Relaxed structures from a DFT study of an adlayer of CH on Ni/Si-terminated NiSi(010) (axes b < a < c)

They can include metastable forms and reference structures, such as a clean host or a free molecule. Learned potentials proposed many of the starting structures, and made any amorphous part.

A slab (C10H10Ni40Si40), relaxed in rev-vdW-DF2 with the first 32 atoms held:
100
Lattice="11.2008 0 0 -5.6004 10.3126 0 0 0 22.5" pbc="T T F"
Ni 1.742 0.04 6
Ni 7.342 0.04 6
Si -0.473 0.931 6
Si 5.128 0.931 6
Ni 1.058 2.618 6
Ni 6.659 2.618 6
Si 3.273 3.509 6
Si 8.873 3.509 6
Ni 1.742 5.196 6
Ni 7.343 5.196 6
Si -0.473 6.087 6
Si 5.128 6.087 6
Ni 1.058 7.774 6
Ni 6.659 7.774 6
Si -2.328 8.666 6
Si 3.273 8.666 6
Si 2.328 1.647 7.682
Si 7.928 1.647 7.682
Ni -1.058 2.538 7.682
Ni 4.542 2.538 7.682
Si 0.473 4.225 7.682
Si 6.073 4.225 7.682
Ni -1.742 5.117 7.682
Ni 3.858 5.117 7.682
Si -3.273 6.803 7.682
Si 2.328 6.803 7.682
Ni -1.058 7.695 7.682
Ni 4.542 7.695 7.682
Si 0.473 9.382 7.682
Si 6.073 9.382 7.682
Ni -1.742 10.273 7.682
Ni 3.858 10.273 7.682
Si 5.169 0.941 9.307
Si 8.88 3.449 9.334
Ni 1.761 5.233 9.344
Ni 7.356 5.16 9.285
Si -0.441 6.105 9.322
Ni 6.575 7.786 9.298
Si -2.41 8.664 9.287
Ni 7.345 0.049 9.397
Ni 1.721 0.059 9.397
Si -0.485 0.905 9.406
Ni 1.081 2.634 9.357
Ni 6.704 2.611 9.403
Si 3.306 3.604 9.371
Si 5.083 6.057 9.407
Ni 1.077 7.794 9.441
Si 3.322 8.738 9.398
Ni 4.6 2.559 10.901
Ni -1.771 5.099 10.893
Si -3.355 6.78 10.857
Ni -1.735 10.293 10.906
Si 2.422 1.721 10.976
Ni -0.991 2.526 10.977
Si 0.433 4.298 10.973
Si 6.15 4.275 11
Si 2.466 6.827 11.02
Ni -1.208 7.686 10.962
Ni 4.565 7.706 11.028
Si 0.357 9.402 10.999
Si 6.116 9.347 11.113
Si 7.85 1.574 11.19
Ni 3.896 10.264 11.154
Ni 4.018 5.108 11.254
Ni 0.84 7.612 12.428
Ni 1.2 2.708 12.538
Ni 1.74 5.232 12.486
Ni 1.85 0.128 12.554
Si 8.896 3.381 12.575
Ni 6.625 7.555 12.605
Ni 1.723 10.046 12.645
Ni 7.628 5.193 12.713
Ni 6.61 2.962 12.841
Si -1.302 6.196 12.814
Si -2.464 8.444 12.753
Si -0.291 0.888 12.942
Si 3.435 3.168 12.895
Si 5.064 0.499 12.956
Si 3.904 8.325 13.235
C -0.777 2.639 13.298
C 3.629 4.941 13.3
C 3.817 10.161 13.283
C 0.352 6.026 13.516
C 4.927 2.223 13.599
C 2.074 8.278 13.604
Si 5.258 5.654 13.712
C -2.914 6.832 13.685
C -1.981 9.913 13.67
H -0.165 3.363 13.89
H 2.889 5.532 13.909
H 8.805 0.37 14.057
C 6.526 4.406 14.104
C 5.225 7.412 14.125
H 0.574 6.037 14.595
H 4.945 2.309 14.702
H 1.786 8.288 14.675
H -2.32 10.186 14.681
H -3.015 6.843 14.78
H 5.683 7.826 15.033
H 6.943 4.21 15.101

A slab (C10H10Ni40Si40), relaxed in rev-vdW-DF2 with the first 32 atoms held:
100
Lattice="11.2008 0 0 -5.6004 10.3126 0 0 0 22.5" pbc="T T F"
Ni 1.742 0.04 6
Ni 7.342 0.04 6
Si -0.473 0.931 6
Si 5.128 0.931 6
Ni 1.058 2.618 6
Ni 6.659 2.618 6
Si 3.273 3.509 6
Si 8.873 3.509 6
Ni 1.742 5.196 6
Ni 7.343 5.196 6
Si -0.473 6.087 6
Si 5.128 6.087 6
Ni 1.058 7.774 6
Ni 6.659 7.774 6
Si -2.328 8.666 6
Si 3.273 8.666 6
Si 2.328 1.647 7.682
Si 7.928 1.647 7.682
Ni -1.058 2.538 7.682
Ni 4.542 2.538 7.682
Si 0.473 4.225 7.682
Si 6.073 4.225 7.682
Ni -1.742 5.117 7.682
Ni 3.858 5.117 7.682
Si -3.273 6.803 7.682
Si 2.328 6.803 7.682
Ni -1.058 7.695 7.682
Ni 4.542 7.695 7.682
Si 0.473 9.382 7.682
Si 6.073 9.382 7.682
Ni -1.742 10.273 7.682
Ni 3.858 10.273 7.682
Si 5.163 0.988 9.312
Si 8.885 3.441 9.347
Ni 7.334 5.152 9.321
Si -0.398 6.088 9.303
Ni 6.563 7.814 9.329
Si -2.408 8.67 9.257
Ni 7.356 0.042 9.365
Ni 1.713 0.062 9.366
Si 10.689 0.918 9.435
Ni 1.06 2.623 9.374
Ni 6.694 2.622 9.385
Si 3.332 3.57 9.412
Ni 1.782 5.213 9.359
Si 5.073 6.08 9.402
Ni 1.091 7.796 9.413
Si 3.35 8.762 9.418
Si -3.281 6.805 10.78
Ni -1.722 10.259 10.835
Si 2.4 1.692 10.945
Ni -1.758 5.099 10.86
Ni -1.16 7.675 10.903
Si 0.373 9.412 10.947
Ni -1.007 2.531 11.044
Si 0.447 4.282 11.001
Si 6.071 4.263 11.028
Si 2.435 6.851 11.012
Si 7.977 1.551 11.054
Ni 4.552 2.533 11.072
Ni 4.563 7.736 11.054
Si -5.078 9.447 11.129
Ni 3.919 5.145 11.185
Ni 3.965 10.256 11.283
Ni 0.821 7.633 12.422
Ni 2.06 0.077 12.531
Ni 6.674 2.604 12.488
Si 8.724 3.481 12.54
Ni 1.732 5.242 12.514
Ni 6.725 7.678 12.463
Ni 1.16 2.613 12.602
Ni 7.441 5.289 12.578
Ni 1.667 10.12 12.633
Si -2.307 8.461 12.739
Si -1.321 6.18 12.782
Si 5.054 0.544 12.912
Si 3.265 3.29 12.963
Si 5.345 5.854 13.223
Si 3.839 8.463 13.235
C 4.813 2.316 13.255
C 3.714 5.02 13.323
C -0.99 2.894 13.422
C 3.672 10.28 13.384
Si -0.58 1.159 13.522
C 0.329 6.052 13.512
C -2.915 6.868 13.601
C 2.019 8.332 13.6
C -1.824 9.861 13.754
C 1.166 1.024 13.876
C 5.253 7.543 13.922
H 8.452 0.408 14.03
H 5.435 2.883 13.996
H -0.419 3.634 14.003
H 3.08 5.672 13.967
H 0.524 6.069 14.596
H -3.067 6.883 14.69
H 1.723 8.355 14.667
H 1.668 1.097 14.846
H 5.756 7.867 14.843
H -2.082 10.03 14.805

A slab (C10H10Ni40Si40), relaxed in rev-vdW-DF2 with the first 32 atoms held:
100
Lattice="11.2008 0 0 -5.6004 10.3126 0 0 0 22.5" pbc="T T F"
Ni 1.742 0.04 6
Ni 7.342 0.04 6
Si -0.473 0.931 6
Si 5.128 0.931 6
Ni 1.058 2.618 6
Ni 6.659 2.618 6
Si 3.273 3.509 6
Si 8.873 3.509 6
Ni 1.742 5.196 6
Ni 7.343 5.196 6
Si -0.473 6.087 6
Si 5.128 6.087 6
Ni 1.058 7.774 6
Ni 6.659 7.774 6
Si -2.328 8.666 6
Si 3.273 8.666 6
Si 2.328 1.647 7.682
Si 7.928 1.647 7.682
Ni -1.058 2.538 7.682
Ni 4.542 2.538 7.682
Si 0.473 4.225 7.682
Si 6.073 4.225 7.682
Ni -1.742 5.117 7.682
Ni 3.858 5.117 7.682
Si -3.273 6.803 7.682
Si 2.328 6.803 7.682
Ni -1.058 7.695 7.682
Ni 4.542 7.695 7.682
Si 0.473 9.382 7.682
Si 6.073 9.382 7.682
Ni -1.742 10.273 7.682
Ni 3.858 10.273 7.682
Si 5.143 0.984 9.338
Si 8.841 3.501 9.296
Ni 1.786 5.222 9.34
Ni 7.332 5.175 9.31
Si -0.439 6.088 9.339
Ni 6.585 7.779 9.318
Si -2.39 8.649 9.296
Ni 1.735 0.045 9.361
Ni 7.343 0.054 9.393
Si -0.465 0.882 9.383
Ni 1.079 2.626 9.377
Ni 6.68 2.63 9.388
Si 3.346 3.573 9.419
Si 5.061 6.077 9.403
Ni 1.073 7.794 9.421
Si 3.315 8.745 9.398
Si 2.438 1.667 10.941
Ni -1.049 2.539 10.875
Si -3.31 6.749 10.857
Ni -1.737 10.247 10.896
Si 0.457 4.304 10.959
Si 6.09 4.294 11.021
Ni -1.743 5.051 10.977
Si 2.42 6.854 11.027
Ni -1.18 7.659 10.976
Ni 4.549 7.737 11.047
Si 0.368 9.404 10.973
Si 7.995 1.65 11.071
Ni 4.603 2.528 11.078
Si -5.078 9.397 11.093
Ni 3.926 5.154 11.212
Ni 3.918 10.279 11.168
Ni 1.153 2.7 12.415
Ni 6.678 2.684 12.527
Ni 1.714 5.268 12.525
Ni 0.84 7.662 12.469
Ni 6.69 7.652 12.537
Ni 1.865 0.102 12.573
Ni 1.687 10.17 12.625
Ni 7.343 5.214 12.756
Si -2.398 8.429 12.778
Si 5.069 0.529 12.933
Si -1.711 3.523 12.881
Si -1.287 6.183 12.874
Si -0.247 0.99 12.966
Si 3.227 3.244 12.966
C 4.774 2.295 13.23
Si 5.261 5.864 13.239
Si 3.829 8.5 13.226
C 9.409 0.018 13.271
C 3.667 4.971 13.358
C 0.38 6.124 13.587
C 2.025 8.424 13.638
C 7.866 3.583 13.681
C -2.933 6.808 13.681
C -1.954 9.925 13.658
C -0.342 2.693 13.753
H 8.761 0.588 13.975
H 5.381 2.891 13.953
H 3.022 5.609 14.005
C 5.199 7.542 13.959
H -2.318 10.233 14.65
H 0.614 6.107 14.663
H 1.728 8.468 14.703
H -0.061 2.884 14.797
H 7.675 3.412 14.752
H -3.061 6.854 14.773
H 5.637 7.815 14.929

A slab (C10H10Ni40Si40), relaxed in rev-vdW-DF2 with the first 32 atoms held:
100
Lattice="11.2008 0 0 -5.6004 10.3126 0 0 0 22.5" pbc="T T F"
Ni 1.742 0.04 6
Ni 7.342 0.04 6
Si -0.473 0.931 6
Si 5.128 0.931 6
Ni 1.058 2.618 6
Ni 6.659 2.618 6
Si 3.273 3.509 6
Si 8.873 3.509 6
Ni 1.742 5.196 6
Ni 7.343 5.196 6
Si -0.473 6.087 6
Si 5.128 6.087 6
Ni 1.058 7.774 6
Ni 6.659 7.774 6
Si -2.328 8.666 6
Si 3.273 8.666 6
Si 2.328 1.647 7.682
Si 7.928 1.647 7.682
Ni -1.058 2.538 7.682
Ni 4.542 2.538 7.682
Si 0.473 4.225 7.682
Si 6.073 4.225 7.682
Ni -1.742 5.117 7.682
Ni 3.858 5.117 7.682
Si -3.273 6.803 7.682
Si 2.328 6.803 7.682
Ni -1.058 7.695 7.682
Ni 4.542 7.695 7.682
Si 0.473 9.382 7.682
Si 6.073 9.382 7.682
Ni -1.742 10.273 7.682
Ni 3.858 10.273 7.682
Si 5.143 0.984 9.338
Si 8.842 3.5 9.298
Ni 1.786 5.222 9.339
Ni 7.332 5.173 9.31
Si -0.439 6.088 9.338
Ni 6.584 7.779 9.323
Si -2.389 8.649 9.295
Ni 1.735 0.045 9.36
Ni 7.343 0.055 9.394
Si -0.466 0.883 9.383
Ni 1.078 2.626 9.377
Ni 6.681 2.629 9.387
Si 3.346 3.573 9.419
Si 5.061 6.077 9.404
Ni 1.073 7.794 9.42
Si 3.315 8.745 9.397
Si 2.439 1.668 10.94
Ni -1.048 2.539 10.877
Si -3.306 6.746 10.854
Ni -1.736 10.246 10.895
Si 0.458 4.305 10.959
Si 6.09 4.292 11.021
Ni -1.74 5.052 10.978
Si 2.418 6.853 11.027
Ni -1.178 7.658 10.975
Ni 4.547 7.737 11.045
Si 0.369 9.404 10.972
Si 7.995 1.65 11.071
Ni 4.603 2.527 11.078
Si -5.081 9.399 11.091
Ni 3.927 5.154 11.214
Ni 3.919 10.28 11.171
Ni 1.152 2.699 12.413
Ni 6.675 2.68 12.527
Ni 1.713 5.27 12.528
Ni 0.84 7.663 12.47
Ni 6.69 7.651 12.527
Ni 1.865 0.102 12.569
Ni 1.685 10.171 12.624
Ni 7.344 5.213 12.755
Si -2.399 8.431 12.776
Si 5.066 0.529 12.934
Si -1.703 3.524 12.883
Si -1.287 6.184 12.876
Si -0.243 0.991 12.978
Si 3.226 3.246 12.964
C 4.771 2.295 13.232
Si 5.264 5.863 13.242
Si 3.827 8.502 13.223
C 9.412 0.021 13.274
C 3.668 4.972 13.359
C 0.38 6.128 13.59
C 2.024 8.425 13.64
C 7.869 3.576 13.674
C -2.936 6.81 13.677
C -1.956 9.923 13.662
C -0.336 2.696 13.76
H 8.756 0.592 13.97
H 5.381 2.89 13.955
H 3.023 5.611 14.006
C 5.201 7.544 13.951
H 7.68 3.41 14.747
H 0.613 6.116 14.666
H 1.728 8.47 14.705
H -2.317 10.228 14.656
H -0.048 2.896 14.801
H -3.07 6.859 14.768
H 5.642 7.825 14.917

A slab (C12H12Ni40Si40), relaxed in rev-vdW-DF2 with the first 32 atoms held:
104
Lattice="11.2008 0 0 -5.6004 10.3126 0 0 0 22.5" pbc="T T F"
Ni 1.742 0.04 6
Ni 7.342 0.04 6
Si -0.473 0.931 6
Si 5.128 0.931 6
Ni 1.058 2.618 6
Ni 6.659 2.618 6
Si 3.273 3.509 6
Si 8.873 3.509 6
Ni 1.742 5.196 6
Ni 7.343 5.196 6
Si -0.473 6.087 6
Si 5.128 6.087 6
Ni 1.058 7.774 6
Ni 6.659 7.774 6
Si -2.328 8.666 6
Si 3.273 8.666 6
Si 2.328 1.647 7.682
Si 7.928 1.647 7.682
Ni -1.058 2.538 7.682
Ni 4.542 2.538 7.682
Si 0.473 4.225 7.682
Si 6.073 4.225 7.682
Ni -1.742 5.117 7.682
Ni 3.858 5.117 7.682
Si -3.273 6.803 7.682
Si 2.328 6.803 7.682
Ni -1.058 7.695 7.682
Ni 4.542 7.695 7.682
Si 0.473 9.382 7.682
Si 6.073 9.382 7.682
Ni -1.742 10.273 7.682
Ni 3.858 10.273 7.682
Si 8.832 3.495 9.245
Ni 1.767 0.049 9.326
Si 5.176 0.981 9.294
Ni 1.051 2.598 9.345
Ni 7.339 5.173 9.28
Si -0.43 6.064 9.315
Ni 6.591 7.808 9.322
Si -2.395 8.639 9.273
Ni 7.302 0.054 9.373
Si 3.294 3.608 9.372
Ni 1.762 5.231 9.368
Si 5.066 6.11 9.431
Ni 1.071 7.757 9.371
Si 3.356 8.834 9.444
Si 10.741 0.772 9.502
Ni 6.727 2.609 9.482
Ni -1.085 2.525 10.785
Si -3.326 6.743 10.844
Ni -1.738 10.307 10.849
Ni 4.547 2.593 10.924
Ni -1.755 5.052 10.892
Ni -1.196 7.619 10.931
Si 0.274 9.305 10.88
Si 2.389 1.727 10.964
Si 0.408 4.227 10.967
Si 6.142 4.285 11.008
Si 2.484 6.864 10.999
Ni 4.58 7.838 11.066
Si -4.839 9.335 11.176
Si 7.968 1.461 11.282
Ni 4.051 5.192 11.301
Ni 10.14 0.188 11.803
Ni 2.277 9.509 11.795
Ni 1.722 5.204 12.402
Ni 0.892 7.591 12.406
Ni 1.088 2.616 12.607
Si 9.095 3.375 12.604
Ni 6.691 7.519 12.589
Ni 2.07 0.183 12.699
C 6.832 0.757 12.728
Ni 7.683 5.137 12.695
Si -2.377 8.437 12.742
Si 4.922 0.701 12.845
Ni 6.595 2.933 12.818
Si -1.262 6.181 12.803
Si 3.283 3.346 12.897
C 3.556 5.092 13.352
C 2.206 8.405 13.439
Si 4.063 8.554 13.448
C 0.388 6.052 13.497
C 4.753 2.39 13.559
Si 5.233 5.693 13.658
C -2.874 6.813 13.658
C -1.815 9.845 13.735
C 9.831 0.01 13.845
H 7.234 0.689 13.752
C -0.773 3.003 13.827
H 2.862 5.822 13.826
C 6.493 4.418 14.018
Si -0.195 1.315 14.125
C 1.612 1.373 14.098
C 5.338 7.435 14.127
H 8.875 0.422 14.191
H 1.712 8.849 14.328
H -0.461 3.79 14.523
H 0.639 6.053 14.568
H 4.823 2.451 14.661
H -2.979 6.825 14.753
H -1.946 9.918 14.824
H 2.307 1.601 14.911
H 6.868 4.201 15.031
H 5.879 7.776 15.019

A slab (C12H12Ni40Si40), relaxed in rev-vdW-DF2 with the first 32 atoms held:
104
Lattice="11.2008 0 0 -5.6004 10.3126 0 0 0 22.5" pbc="T T F"
Ni 1.742 0.04 6
Ni 7.342 0.04 6
Si -0.473 0.931 6
Si 5.128 0.931 6
Ni 1.058 2.618 6
Ni 6.659 2.618 6
Si 3.273 3.509 6
Si 8.873 3.509 6
Ni 1.742 5.196 6
Ni 7.343 5.196 6
Si -0.473 6.087 6
Si 5.128 6.087 6
Ni 1.058 7.774 6
Ni 6.659 7.774 6
Si -2.328 8.666 6
Si 3.273 8.666 6
Si 2.328 1.647 7.682
Si 7.928 1.647 7.682
Ni -1.058 2.538 7.682
Ni 4.542 2.538 7.682
Si 0.473 4.225 7.682
Si 6.073 4.225 7.682
Ni -1.742 5.117 7.682
Ni 3.858 5.117 7.682
Si -3.273 6.803 7.682
Si 2.328 6.803 7.682
Ni -1.058 7.695 7.682
Ni 4.542 7.695 7.682
Si 0.473 9.382 7.682
Si 6.073 9.382 7.682
Ni -1.742 10.273 7.682
Ni 3.858 10.273 7.682
Si 8.831 3.495 9.244
Ni 1.768 0.049 9.326
Si 5.175 0.981 9.294
Ni 1.05 2.597 9.345
Ni 7.338 5.174 9.28
Si -0.429 6.065 9.314
Ni 6.591 7.807 9.321
Si -2.395 8.639 9.273
Ni 7.302 0.055 9.374
Si 3.293 3.608 9.371
Ni 1.762 5.232 9.368
Si 5.064 6.11 9.432
Ni 1.071 7.759 9.37
Si 3.355 8.834 9.443
Si 10.741 0.771 9.502
Ni 6.727 2.609 9.482
Ni -1.087 2.525 10.783
Si -3.327 6.743 10.845
Ni -1.738 10.307 10.849
Ni 4.547 2.594 10.924
Ni -1.756 5.052 10.89
Ni -1.196 7.619 10.931
Si 0.274 9.305 10.881
Si 2.391 1.727 10.963
Si 0.406 4.226 10.964
Si 6.141 4.286 11.008
Si 2.483 6.867 11
Ni 4.58 7.839 11.067
Si -4.838 9.333 11.176
Si 7.966 1.462 11.282
Ni 4.051 5.194 11.303
Ni 10.143 0.186 11.801
Ni 2.278 9.51 11.795
Ni 1.72 5.204 12.397
Ni 0.891 7.592 12.409
Ni 1.088 2.615 12.604
Si 9.095 3.377 12.603
Ni 6.692 7.519 12.591
Ni 2.069 0.183 12.698
C 6.831 0.759 12.729
Ni 7.682 5.138 12.693
Si -2.377 8.437 12.743
Si 4.921 0.704 12.843
Ni 6.594 2.936 12.819
Si -1.263 6.18 12.801
Si 3.281 3.346 12.897
C 3.551 5.092 13.354
C 2.207 8.407 13.441
Si 4.063 8.556 13.448
C 0.387 6.048 13.494
C 4.752 2.392 13.559
Si 5.23 5.692 13.656
C -2.873 6.813 13.659
C -1.815 9.847 13.733
C 9.834 0.011 13.844
H 7.231 0.689 13.753
C -0.771 3.002 13.823
H 2.858 5.822 13.828
C 6.492 4.42 14.018
Si -0.191 1.315 14.125
C 1.615 1.377 14.097
C 5.337 7.434 14.125
H 8.876 0.424 14.185
H 1.715 8.853 14.33
H -0.46 3.786 14.522
H 0.639 6.043 14.566
H 4.819 2.451 14.661
H -2.977 6.822 14.754
H -1.947 9.923 14.822
H 2.314 1.603 14.907
H 6.872 4.212 15.03
H 5.876 7.772 15.02

A slab (C12H12Ni40Si40), relaxed in rev-vdW-DF2 with the first 32 atoms held:
104
Lattice="11.2008 0 0 -5.6004 10.3126 0 0 0 22.5" pbc="T T F"
Ni 1.742 0.04 6
Ni 7.342 0.04 6
Si -0.473 0.931 6
Si 5.128 0.931 6
Ni 1.058 2.618 6
Ni 6.659 2.618 6
Si 3.273 3.509 6
Si 8.873 3.509 6
Ni 1.742 5.196 6
Ni 7.343 5.196 6
Si -0.473 6.087 6
Si 5.128 6.087 6
Ni 1.058 7.774 6
Ni 6.659 7.774 6
Si -2.328 8.666 6
Si 3.273 8.666 6
Si 2.328 1.647 7.682
Si 7.928 1.647 7.682
Ni -1.058 2.538 7.682
Ni 4.542 2.538 7.682
Si 0.473 4.225 7.682
Si 6.073 4.225 7.682
Ni -1.742 5.117 7.682
Ni 3.858 5.117 7.682
Si -3.273 6.803 7.682
Si 2.328 6.803 7.682
Ni -1.058 7.695 7.682
Ni 4.542 7.695 7.682
Si 0.473 9.382 7.682
Si 6.073 9.382 7.682
Ni -1.742 10.273 7.682
Ni 3.858 10.273 7.682
Si 8.832 3.494 9.245
Ni 1.767 0.049 9.326
Si 5.176 0.981 9.293
Ni 1.05 2.598 9.344
Ni 7.339 5.173 9.281
Si -0.43 6.065 9.315
Ni 6.591 7.807 9.321
Si -2.395 8.638 9.273
Ni 7.302 0.054 9.374
Si 3.293 3.608 9.371
Ni 1.762 5.232 9.369
Si 5.065 6.11 9.431
Ni 1.072 7.758 9.371
Si 3.358 8.837 9.446
Si 10.741 0.772 9.501
Ni 6.727 2.608 9.482
Ni -1.085 2.525 10.784
Si -3.328 6.743 10.845
Ni -1.739 10.307 10.847
Ni 4.546 2.592 10.923
Ni -1.756 5.052 10.891
Ni -1.197 7.619 10.932
Si 0.273 9.305 10.881
Si 2.388 1.727 10.963
Si 0.406 4.227 10.966
Si 6.14 4.284 11.008
Si 2.483 6.867 11
Ni 4.581 7.838 11.067
Si -4.837 9.331 11.176
Si 7.966 1.461 11.282
Ni 4.049 5.192 11.301
Ni 10.141 0.185 11.8
Ni 2.275 9.51 11.795
Ni 1.721 5.204 12.398
Ni 0.891 7.591 12.408
Ni 1.087 2.616 12.606
Si 9.093 3.374 12.602
Ni 6.69 7.517 12.592
Ni 2.07 0.183 12.697
C 6.828 0.755 12.727
Ni 7.681 5.136 12.692
Si -2.379 8.435 12.744
Si 4.918 0.702 12.842
Ni 6.593 2.933 12.818
Si -1.263 6.179 12.802
Si 3.281 3.346 12.896
C 3.554 5.092 13.353
C 2.207 8.404 13.439
Si 4.065 8.552 13.447
C 0.388 6.049 13.496
C 4.75 2.39 13.558
Si 5.233 5.69 13.659
C -2.874 6.811 13.659
C -1.816 9.845 13.734
C 9.832 0.008 13.841
H 7.226 0.684 13.753
C -0.775 3.001 13.824
H 2.861 5.823 13.827
C 6.493 4.416 14.018
Si -0.196 1.314 14.123
C 1.61 1.373 14.097
C 5.337 7.432 14.13
H 8.873 0.417 14.184
H 1.717 8.849 14.33
H -0.463 3.789 14.519
H 0.639 6.047 14.567
H 4.818 2.45 14.66
H -2.979 6.819 14.754
H -1.947 9.921 14.823
H 2.306 1.599 14.91
H 6.877 4.209 15.03
H 5.877 7.773 15.024

A slab (C13H13Ni40Si40), relaxed in rev-vdW-DF2 with the first 32 atoms held:
106
Lattice="11.2008 0 0 -5.6004 10.3126 0 0 0 22.5" pbc="T T F"
Ni 1.742 0.04 6
Ni 7.342 0.04 6
Si -0.473 0.931 6
Si 5.128 0.931 6
Ni 1.058 2.618 6
Ni 6.659 2.618 6
Si 3.273 3.509 6
Si 8.873 3.509 6
Ni 1.742 5.196 6
Ni 7.343 5.196 6
Si -0.473 6.087 6
Si 5.128 6.087 6
Ni 1.058 7.774 6
Ni 6.659 7.774 6
Si -2.328 8.666 6
Si 3.273 8.666 6
Si 2.328 1.647 7.682
Si 7.928 1.647 7.682
Ni -1.058 2.538 7.682
Ni 4.542 2.538 7.682
Si 0.473 4.225 7.682
Si 6.073 4.225 7.682
Ni -1.742 5.117 7.682
Ni 3.858 5.117 7.682
Si -3.273 6.803 7.682
Si 2.328 6.803 7.682
Ni -1.058 7.695 7.682
Ni 4.542 7.695 7.682
Si 0.473 9.382 7.682
Si 6.073 9.382 7.682
Ni -1.742 10.273 7.682
Ni 3.858 10.273 7.682
Si 8.78 3.513 9.217
Si 5.174 0.94 9.321
Ni 7.328 5.208 9.302
Si -0.432 6.107 9.307
Ni 6.595 7.822 9.29
Si -2.381 8.668 9.296
Ni 1.763 0.057 9.396
Ni 7.354 0.062 9.422
Si -0.437 0.836 9.357
Ni 1.055 2.589 9.37
Si 3.294 3.56 9.369
Ni 1.762 5.201 9.396
Si 5.098 6.097 9.393
Ni 1.086 7.784 9.39
Si 3.35 8.742 9.43
Ni 6.666 2.605 9.458
Ni -1.187 2.49 10.761
Si 0.309 4.207 10.875
Ni -1.797 5.117 10.87
Si -3.372 6.856 10.881
Ni -1.169 7.667 10.939
Ni -1.661 10.298 10.93
Si 2.403 1.708 11.007
Ni 4.531 2.546 11.016
Si 6.097 4.299 10.993
Si 2.499 6.83 10.973
Si 0.399 9.309 10.995
Ni 4.626 7.727 11.078
Ni 4.011 10.308 11.104
Ni 3.942 5.083 11.153
Si -5.044 9.401 11.185
Si 7.808 1.553 11.294
Ni 1.624 5.096 12.416
Ni 0.911 7.517 12.403
Ni 0.738 2.468 12.474
Si 8.96 3.497 12.497
Ni 2.066 9.677 12.506
Ni 2.048 0.111 12.586
Ni 7.611 5.28 12.678
Ni 6.727 7.661 12.699
Si -1.242 6.198 12.787
Si -2.269 8.528 12.772
C 6.809 1.042 12.932
Ni 6.567 3.092 12.904
Si 4.922 0.868 13.02
Si 3.649 3.547 13.085
C 3.956 5.343 13.179
Si 4.151 8.281 13.354
C 1.867 3.516 13.539
C 0.381 5.992 13.537
C 2.275 8.054 13.539
Si 10.486 1.073 13.559
H 3.174 5.978 13.634
C -1.081 2.837 13.717
C -2.804 6.903 13.664
C 3.713 10.034 13.686
C -1.795 9.945 13.796
C 1.062 1.014 13.884
H 7.258 1.19 13.931
C 4.901 2.506 13.908
Si 5.544 5.822 13.932
C 6.709 4.466 14.211
C 5.466 7.546 14.391
H -0.717 3.407 14.58
H 1.561 3.626 14.592
H 0.607 6.016 14.613
H 1.948 8.111 14.6
H 3.21 10.141 14.669
H 1.577 1.278 14.818
H -2.881 6.886 14.761
H -2.062 10.043 14.858
H 4.97 2.549 15.007
H 7.281 4.216 15.114
H 5.938 8.083 15.219

A slab (C13H13Ni40Si40), relaxed in rev-vdW-DF2 with the first 32 atoms held:
106
Lattice="11.2008 0 0 -5.6004 10.3126 0 0 0 22.5" pbc="T T F"
Ni 1.742 0.04 6
Ni 7.342 0.04 6
Si -0.473 0.931 6
Si 5.128 0.931 6
Ni 1.058 2.618 6
Ni 6.659 2.618 6
Si 3.273 3.509 6
Si 8.873 3.509 6
Ni 1.742 5.196 6
Ni 7.343 5.196 6
Si -0.473 6.087 6
Si 5.128 6.087 6
Ni 1.058 7.774 6
Ni 6.659 7.774 6
Si -2.328 8.666 6
Si 3.273 8.666 6
Si 2.328 1.647 7.682
Si 7.928 1.647 7.682
Ni -1.058 2.538 7.682
Ni 4.542 2.538 7.682
Si 0.473 4.225 7.682
Si 6.073 4.225 7.682
Ni -1.742 5.117 7.682
Ni 3.858 5.117 7.682
Si -3.273 6.803 7.682
Si 2.328 6.803 7.682
Ni -1.058 7.695 7.682
Ni 4.542 7.695 7.682
Si 0.473 9.382 7.682
Si 6.073 9.382 7.682
Ni -1.742 10.273 7.682
Ni 3.858 10.273 7.682
Ni 7.351 0.04 9.31
Ni 1.765 0.055 9.316
Ni 1.035 2.597 9.339
Si 8.785 3.505 9.253
Si -0.393 6.115 9.303
Ni 6.607 7.801 9.292
Si -2.357 8.703 9.304
Si 10.744 0.819 9.411
Si 5.044 0.973 9.414
Si 3.262 3.558 9.357
Ni 1.775 5.225 9.356
Ni 7.283 5.165 9.417
Si 5.098 6.067 9.397
Ni 1.119 7.817 9.406
Si 3.392 8.797 9.442
Ni 6.655 2.583 9.457
Ni -1.079 2.545 10.781
Si -3.267 6.876 10.841
Si 0.411 4.261 10.942
Ni -1.763 5.112 10.858
Si 2.529 6.87 10.948
Ni -1.105 7.661 10.905
Si 0.416 9.458 10.914
Si 8.106 1.501 10.991
Si 2.246 1.618 11.032
Ni 4.359 2.584 11.009
Ni 4.644 7.742 11.042
Si -4.896 9.436 11.147
Si 6.106 4.072 11.21
Ni 3.972 5.156 11.208
Ni -1.688 10.292 11.204
Ni 4.139 10.243 11.333
Ni 6.274 1.847 12.226
Ni 0.94 7.646 12.332
Ni 1.694 5.277 12.409
Ni 6.714 7.686 12.546
C -1.19 8.848 12.506
Ni 1.891 10.043 12.518
Ni 0.943 2.684 12.638
Si 9.137 3.577 12.572
Ni 7.386 5.315 12.585
Si 3.107 3.428 12.827
Si -1.346 6.193 12.791
Ni 1.819 0.253 12.899
C 7.328 3.377 12.919
Si 5.272 5.916 13.187
H -0.339 8.826 13.235
Si 3.998 8.562 13.257
C 4.491 2.337 13.35
C 3.643 5.094 13.363
C 0.353 6.11 13.445
C 9.559 0.078 13.458
C 2.166 8.361 13.531
Si -2.707 8.569 13.514
Si 4.421 0.526 13.553
C 6.286 0.538 13.704
C -0.834 3.107 13.84
C -2.894 6.743 13.759
H 3.016 5.803 13.938
H 8.638 0.424 13.986
Si -0.481 1.349 13.963
H 7.022 3.29 13.973
C 5.294 7.548 14.018
H 5.041 2.881 14.132
C 1.307 1.467 14.199
H 0.592 6.116 14.522
C -2.575 10.061 14.521
H -0.469 3.774 14.626
H 1.824 8.317 14.583
H 6.725 0.901 14.655
H -3.128 6.426 14.787
H 5.722 7.756 15.007
H 1.832 1.896 15.056
H -2.88 10.262 15.548
